Relaxed structures: Si/Si0.875Ge0.125 on Si0.6875Ge0.3125(001)

Each layer is strained to the substrate's lattice, and an alloy is one quasirandom cell.

A superlattice of the two layers (Ge5Si91), relaxed in r2SCAN:
96
Lattice="7.7782 0 0 0 7.7782 0 0 0 32.4019" pbc="T T T"
Si 7.777 0.001 0.666
Si 3.89 3.913 0.683
Si 7.777 3.889 0.665
Si 3.89 7.754 0.684
Si 1.941 3.893 2.017
Si 5.838 3.893 2.018
Si 1.941 7.775 2.018
Si 5.838 7.775 2.019
Si 1.944 1.945 3.36
Si 5.834 1.945 3.361
Si 1.941 5.834 3.366
Si 5.837 5.834 3.367
Si 0 1.945 4.707
Si 3.889 1.945 4.707
Si 0 5.834 4.713
Si 3.889 5.834 4.708
Si 0 0.002 6.055
Si 3.889 0.001 6.053
Si 0 3.888 6.055
Si 3.889 3.889 6.053
Si 1.945 0 7.4
Si 5.833 0 7.4
Si 1.945 3.889 7.4
Si 5.833 3.889 7.4
Si 1.944 1.945 8.746
Si 5.834 1.945 8.745
Si 1.945 5.834 8.745
Si 5.834 5.834 8.745
Si 0 1.945 10.092
Si 3.889 1.945 10.09
Si 0 5.834 10.091
Si 3.889 5.834 10.091
Si 0 0 11.438
Si 3.889 0.001 11.436
Si 0 3.889 11.438
Si 3.889 3.888 11.437
Si 1.945 0.001 12.783
Si 5.833 0.001 12.783
Si 1.945 3.888 12.784
Si 5.833 3.888 12.783
Si 1.946 1.944 14.132
Si 5.832 1.944 14.131
Si 1.947 5.834 14.128
Si 5.831 5.834 14.127
Si 3.89 1.944 15.478
Si 7.777 1.944 15.476
Si 3.89 5.834 15.477
Si 7.777 5.834 15.466
Si 3.892 3.891 16.821
Si 7.775 3.895 16.813
Si 3.89 7.776 16.824
Si 7.777 7.772 16.816
Si 1.941 3.895 18.153
Si 5.837 3.893 18.168
Si 1.941 7.772 18.163
Si 5.837 7.773 18.169
Si 1.921 1.95 19.485
Si 5.858 1.944 19.504
Si 1.944 5.828 19.516
Si 5.834 5.833 19.526
Si 0.01 1.948 20.862
Ge 3.88 1.948 20.864
Si 0.004 5.829 20.866
Si 3.885 5.829 20.874
Si 0.005 3.89 22.22
Si 3.884 3.908 22.248
Si 0.03 7.776 22.199
Si 3.86 7.757 22.226
Ge 5.841 0.018 23.566
Si 1.937 3.896 23.589
Si 5.841 3.872 23.568
Si 1.937 7.771 23.588
Si 1.921 1.945 24.924
Si 5.858 1.969 24.944
Si 1.94 5.833 24.951
Ge 5.837 5.807 24.974
Si 0.005 1.949 26.304
Ge 3.884 1.949 26.306
Si 0.029 5.83 26.328
Si 3.859 5.83 26.33
Si 0.004 0.001 27.655
Si 0.01 3.889 27.664
Si 3.879 3.909 27.691
Si 3.885 7.759 27.683
Si 1.936 3.892 29.029
Si 5.842 3.897 29.011
Si 1.936 7.776 29.019
Si 5.842 7.77 29.01
Si 5.859 1.944 30.341
Si 1.919 1.943 30.356
Si 1.938 5.836 30.377
Si 5.84 5.834 30.371
Ge 3.892 1.944 31.717
Si 7.775 1.944 31.717
Si 3.89 5.834 31.716
Si 7.777 5.834 31.725
